Relaxed structures: Fm-3m BaF2(110) on Fm-3m CaSe(100)

2 cells of BaF2(110) on 3 of CaSe(100), with [1-10] along [011]; the film is strained by +2.0% and −3.8% in the plane and +0.7% along its normal. The learned potential PET-MAD placed the film on the substrate, for up to three pairs of terminations. DFT then relaxed up to 6 Å on each side of the interface, with the rest of the substrate held and the rest of the film rigid, and the same atoms of each slab alone.

The interface (18 Ba, 21 Ca, 36 F and 21 Se atoms), relaxed in r2SCAN+rVV10:
96
Lattice="4.1864 0 0 0 12.5591 0 0 0 51.2" pbc="T T F"
Se 2.094 2.092 6.545
Se 2.094 6.279 6.545
Se 2.094 10.465 6.545
Ca 0.001 -0.001 6.657
Ca 0.001 4.185 6.657
Ca 0.001 8.372 6.657
Ca 2.094 2.093 9.51
Ca 2.094 6.279 9.51
Ca 2.094 10.466 9.51
Se 4.185 -0.001 9.552
Se 4.185 4.186 9.552
Se 4.185 8.372 9.552
Ca 0 0 12.489
Se 2.093 2.093 12.489
Ca 0 4.186 12.489
Se 2.093 6.279 12.489
Ca 0 8.373 12.489
Se 2.093 10.466 12.489
Se 0 0 15.449
Ca 2.093 2.093 15.449
Se 0 4.186 15.449
Ca 2.093 6.279 15.449
Se 0 8.373 15.449
Ca 2.093 10.466 15.449
Ca 0 0 18.41
Se 2.093 2.093 18.41
Ca 0 4.186 18.41
Se 2.093 6.279 18.41
Ca 0 8.373 18.41
Se 2.093 10.466 18.41
Se 4.186 0.005 21.363
Ca 2.093 2.095 21.364
Se 4.186 4.184 21.364
Ca 2.093 6.329 21.352
Se 4.186 8.374 21.414
Ca 2.093 10.419 21.352
Ca 4.184 0.092 24.268
Ca 4.184 4.101 24.27
Se 2.092 6.292 24.261
Se 2.092 10.46 24.261
Se 2.091 2.097 24.419
Ca 4.185 8.377 24.814
F 4.184 0.218 26.708
F 4.184 3.982 26.716
F 4.184 7.03 27.036
F 4.184 9.733 27.038
Ba 2.091 5.425 27.211
Ba 2.091 11.339 27.209
Ba 4.181 2.105 28.919
F 2.088 0.55 29.17
F 2.088 3.66 29.174
Ba 4.182 8.384 29.316
F 2.089 6.816 29.381
F 2.089 9.953 29.382
F 4.181 0.62 31.348
F 4.181 3.591 31.349
Ba 2.087 5.185 31.463
F 4.181 6.8 31.476
F 4.181 9.97 31.476
Ba 2.087 11.585 31.461
F 2.088 0.508 33.633
Ba 4.18 2.106 33.633
F 2.086 3.703 33.633
F 2.088 6.787 33.633
Ba 4.18 8.385 33.633
F 2.086 9.983 33.633
F 4.179 0.564 35.824
F 4.181 3.648 35.825
Ba 2.087 5.245 35.824
F 4.179 6.843 35.824
F 4.181 9.927 35.825
Ba 2.087 11.525 35.824
F 2.088 0.508 38.016
Ba 4.18 2.106 38.016
F 2.086 3.703 38.015
F 2.088 6.787 38.016
Ba 4.18 8.385 38.016
F 2.086 9.983 38.015
F 4.18 0.578 40.229
F 4.18 3.632 40.229
Ba 2.085 5.245 40.194
F 4.18 6.858 40.229
F 4.18 9.912 40.229
Ba 2.085 11.525 40.194
F 2.087 0.491 42.398
F 2.086 3.722 42.398
F 2.087 6.77 42.398
F 2.086 10.001 42.398
Ba 4.178 2.106 42.488
Ba 4.178 8.386 42.488
Ba 2.087 5.244 44.478
Ba 2.087 11.524 44.478
F 4.181 0.452 44.575
F 4.183 3.757 44.585
F 4.181 6.732 44.575
F 4.183 10.037 44.585

The strained slab of Fm-3m BaF2(110) alone (18 Ba and 36 F atoms), relaxed in r2SCAN+rVV10:
54
Lattice="4.1864 0 0 0 12.5591 0 0 0 30.72" pbc="T T F"
F 4.175 0.461 6.606
F 4.177 3.763 6.597
F 4.176 6.741 6.608
F 4.177 10.043 6.599
Ba 2.081 5.252 6.706
Ba 2.081 11.531 6.706
Ba 4.173 2.113 8.692
Ba 4.173 8.393 8.697
F 2.081 0.499 8.786
F 2.08 3.728 8.786
F 2.082 6.779 8.788
F 2.08 10.008 8.788
F 4.174 0.584 10.958
F 4.175 3.638 10.958
Ba 2.08 5.252 10.992
F 4.174 6.864 10.959
F 4.175 9.917 10.959
Ba 2.079 11.531 10.992
F 2.083 0.513 13.171
Ba 4.175 2.111 13.17
F 2.081 3.709 13.17
F 2.083 6.793 13.171
Ba 4.175 8.391 13.17
F 2.081 9.988 13.17
F 4.174 0.569 15.361
F 4.176 3.653 15.362
Ba 2.081 5.251 15.362
F 4.174 6.848 15.361
F 4.176 9.933 15.362
Ba 2.081 11.53 15.362
F 2.083 0.513 17.553
Ba 4.175 2.111 17.553
F 2.081 3.709 17.553
F 2.083 6.793 17.553
Ba 4.175 8.391 17.553
F 2.081 9.988 17.553
Ba 2.08 5.251 19.731
Ba 2.08 11.53 19.731
F 4.174 0.584 19.766
F 4.175 3.638 19.766
F 4.174 6.863 19.766
F 4.175 9.917 19.766
F 2.082 0.496 21.935
F 2.08 3.727 21.936
F 2.082 6.776 21.935
F 2.08 10.006 21.936
Ba 4.172 2.111 22.026
Ba 4.172 8.391 22.026
Ba 2.082 5.25 24.015
Ba 2.082 11.529 24.015
F 4.176 0.458 24.113
F 4.177 3.763 24.123
F 4.176 6.737 24.113
F 4.177 10.042 24.123
